Relaxed structures from a DFT study of gaseous SOI2; name: diiodooxosulfur

They can include metastable forms and fragments. An ion may have rearranged or come apart. Learned potentials proposed many of the starting structures.

The neutral form of SOI2 (2 I, 1 O and 1 S atoms, singlet), relaxed in ωB97X-D3(BJ):
4
pbc="F F F"
S -0.414 -0.554 0.15
O -1.272 0.265 0.982
I -0.201 0.532 -2.022
I 1.887 -0.243 0.891

The cation of SOI2 (2 I, 1 O and 1 S atoms, charge +1, doublet), relaxed in ωB97X-D3(BJ):
4
pbc="F F F"
S -0.571 -0.631 0.232
O -1.406 0.215 1.019
I 0.146 0.518 -1.854
I 1.831 -0.103 0.603

The anion of SOI2 (2 I, 1 O and 1 S atoms, charge -1, doublet), relaxed in ωB97X-D3(BJ):
4
pbc="F F F"
S 0.076 0 -0.05
O -1.128 0.099 0.779
I -0.916 0.609 -2.534
I 1.967 -0.708 1.806
